Relaxed structures from a DFT study of one Nb atom on free-standing monolayer 1H-MoS2 with two S vacancies, one in each face and as close as they can be

They can include metastable forms and reference structures, such as a clean host or a free molecule. Learned potentials proposed many of the starting structures, and made any amorphous part.

A slab (Mo27NbS52, net moment 3 μB), relaxed in r2SCAN+rVV10:
80
Lattice="14.2758 8.2421 0 -14.2758 8.2421 0 0 0 17" pbc="T T F"
S -1.54 2.818 6.795
S 1.67 13.742 6.794
S -4.753 2.745 6.886
S 1.521 2.654 6.919
S 4.733 2.733 6.93
S -9.497 5.499 6.897
S -6.341 5.508 6.898
S -3.173 5.526 6.881
S 0.013 5.511 6.897
S 3.168 5.456 6.92
S 6.353 5.487 6.929
S 9.538 5.508 6.93
S -11.217 8.232 6.918
S 1.599 8.239 6.898
S 4.777 8.22 6.912
S 7.96 8.243 6.916
S 11.141 8.236 6.866
S -7.967 8.259 6.92
S -4.769 8.27 6.912
S -1.59 8.262 6.897
S -6.347 11.002 6.929
S -3.158 11.016 6.916
S 0 10.996 6.886
S 3.199 10.974 6.881
S 6.36 10.977 6.897
S -1.573 13.774 6.866
Mo -1.566 1.003 8.353
Mo -6.334 3.667 8.449
Mo -3.162 3.682 8.417
Mo -0.013 3.662 8.439
Mo -1.584 6.426 8.446
Mo 0.009 9.166 8.449
Mo 1.608 11.905 8.417
Mo 4.773 11.901 8.446
Mo 0.086 14.628 8.353
Mo 3.165 14.643 8.439
Mo 1.426 0.823 8.492
Mo 3.135 3.618 8.477
Mo 6.334 3.658 8.485
Mo -7.93 6.416 8.459
Mo -4.755 6.425 8.453
Mo 1.591 6.409 8.459
Mo 4.757 6.393 8.476
Mo 7.951 6.417 8.481
Mo 11.153 6.44 8.457
Mo -9.576 9.149 8.477
Mo -6.361 9.167 8.475
Mo -3.167 9.179 8.466
Mo 3.187 9.155 8.453
Mo 6.365 9.153 8.466
Mo 9.561 9.172 8.456
Mo -4.743 11.921 8.481
Mo -1.552 11.937 8.456
S -1.575 2.73 9.976
S 1.498 2.652 10.034
S 4.726 2.729 10.03
S -4.734 2.768 9.99
S -6.337 5.5 10.008
S -3.164 5.498 9.996
S -0.003 5.498 10.001
S 3.155 5.466 10.024
S 6.351 5.495 10.035
S 9.557 5.519 10.022
S -11.23 8.214 10.034
S -7.965 8.242 10.024
S 1.594 8.247 10.008
S 4.766 8.238 10.017
S -4.759 8.252 10.017
S -1.577 8.252 10.01
S 7.969 8.26 10.022
S 11.232 8.264 10.049
S -6.342 10.995 10.034
S -3.139 11.015 10.022
S 0.03 11.001 9.99
S 3.179 10.996 9.996
S 6.358 10.993 10.01
S 4.76 13.733 10.001
S -1.503 13.839 10.049
S 1.577 13.756 9.976
Nb 13.84 7.99 10.206

A slab (Mo27NbS52, net moment 3 μB), relaxed in r2SCAN+rVV10:
80
Lattice="14.2758 8.2421 0 -14.2758 8.2421 0 0 0 17" pbc="T T F"
S -11.066 8.188 6.796
S 11.064 8.188 6.794
S -1.562 2.738 6.865
S 1.56 2.738 6.866
S -4.755 2.765 6.885
S 4.753 2.765 6.886
S -9.512 5.497 6.898
S -6.328 5.509 6.897
S -3.159 5.491 6.914
S -0.001 5.492 6.928
S 3.157 5.491 6.915
S 6.325 5.509 6.897
S 9.509 5.497 6.897
S -7.905 8.248 6.881
S 7.902 8.248 6.881
S -4.731 8.259 6.912
S -1.576 8.261 6.928
S 1.574 8.261 6.929
S 4.729 8.259 6.913
S -6.337 11.002 6.898
S -3.142 11.035 6.92
S -0.001 11.041 6.931
S 3.139 11.035 6.921
S 6.334 11.002 6.899
S -1.539 13.862 6.919
S 1.536 13.863 6.92
Mo -6.344 3.673 8.448
Mo 6.342 3.673 8.449
Mo -11.1 6.444 8.44
Mo -7.92 6.422 8.446
Mo 7.918 6.422 8.446
Mo 11.097 6.444 8.439
Mo -12.625 9.118 8.354
Mo 12.623 9.117 8.353
Mo -9.507 9.161 8.417
Mo 9.505 9.161 8.416
Mo -3.163 3.639 8.454
Mo -0.001 3.627 8.456
Mo 3.161 3.64 8.455
Mo -4.745 6.417 8.465
Mo -1.582 6.411 8.479
Mo 1.58 6.411 8.479
Mo 4.742 6.417 8.465
Mo -6.335 9.169 8.453
Mo -3.158 9.189 8.475
Mo -0.001 9.191 8.485
Mo 3.155 9.19 8.476
Mo 6.333 9.169 8.454
Mo -4.756 11.924 8.459
Mo 4.753 11.924 8.46
Mo -1.567 11.982 8.477
Mo 1.564 11.983 8.478
Mo -0.002 14.86 8.494
S -1.541 2.647 10.048
S 1.539 2.647 10.049
S -9.514 5.518 10.002
S -6.341 5.503 10.009
S -3.168 5.474 10.02
S -0.001 5.47 10.02
S 3.166 5.475 10.021
S 6.339 5.503 10.01
S 9.511 5.517 10.001
S -11.124 8.263 9.978
S -7.933 8.255 9.996
S -4.751 8.259 10.017
S -1.584 8.258 10.033
S 1.581 8.258 10.034
S 4.749 8.259 10.018
S 7.931 8.255 9.996
S 11.122 8.262 9.976
S -9.513 10.98 9.99
S -6.346 11.002 10.008
S -3.158 11.04 10.024
S -0.002 11.048 10.031
S 3.155 11.04 10.025
S 6.344 11.002 10.009
S 9.511 10.98 9.989
S -1.55 13.882 10.035
S 1.546 13.883 10.036
Nb -0.002 0.527 10.206

A slab (Mo27NbS52, net moment 3 μB), relaxed in r2SCAN+rVV10:
80
Lattice="14.2758 8.2421 0 -14.2758 8.2421 0 0 0 17" pbc="T T F"
S 7.914 8.205 5.936
S 11.181 8.258 5.942
S 1.57 2.648 6.014
S -1.536 2.724 5.979
S -4.731 2.79 5.981
S -9.516 5.515 6.006
S -6.332 5.498 6.02
S -3.141 5.484 6.028
S 0.028 5.457 6.036
S 3.174 5.469 6.013
S 6.362 5.484 6.003
S -4.732 8.248 6.032
S -1.567 8.24 6.036
S 1.591 8.241 6.022
S 4.75 8.238 5.999
S -11.174 8.25 5.987
S -7.925 8.253 6.013
S -9.505 10.986 6.012
S -6.306 11.002 6.022
S -3.133 11.02 6.031
S 0.006 11.012 6.025
S 3.164 11.015 6.006
S 6.357 11.006 5.995
S -4.676 13.77 6.023
S -1.52 13.847 6.036
S 1.54 13.827 5.995
Mo 9.51 9.166 7.45
Nb -1.391 0.826 7.466
Mo 7.967 6.416 7.541
Mo -12.778 9.05 7.54
Mo 6.358 9.156 7.529
Mo -3.138 3.646 7.574
Mo 0.035 3.593 7.578
Mo 3.179 3.627 7.568
Mo -11.125 6.437 7.552
Mo -7.927 6.421 7.567
Mo -4.734 6.403 7.581
Mo -1.561 6.392 7.587
Mo 1.606 6.399 7.579
Mo 4.769 6.401 7.558
Mo 11.172 6.511 7.579
Mo -9.53 9.16 7.56
Mo -6.331 9.166 7.576
Mo -3.147 9.176 7.587
Mo 0.017 9.171 7.582
Mo 3.18 9.172 7.563
Mo -7.911 11.904 7.566
Mo -4.716 11.934 7.578
Mo 1.582 11.947 7.565
Mo 4.762 11.919 7.555
Mo 7.941 11.897 7.562
Mo -1.549 11.957 7.581
Mo 0.051 14.821 7.554
S 1.579 2.614 9.111
S -9.527 5.51 9.11
S -6.341 5.491 9.119
S -3.147 5.477 9.137
S 0.034 5.455 9.128
S 3.192 5.469 9.124
S 6.375 5.502 9.106
S 9.577 5.561 9.112
S -11.186 8.246 9.11
S -4.742 8.247 9.133
S -1.562 8.242 9.138
S 1.609 8.246 9.128
S 4.781 8.246 9.103
S 7.978 8.243 9.067
S -7.939 8.252 9.122
S -9.503 10.981 9.118
S -6.317 11.008 9.127
S -3.134 11.028 9.139
S 0.021 11.023 9.13
S 3.173 11.018 9.114
S 6.343 10.98 9.1
S 1.546 13.837 9.117
S -1.497 13.885 9.111
S -4.707 2.724 9.157
S -1.554 2.656 9.213
Mo 11.162 9.114 9.484
S 11.345 7.714 11.064
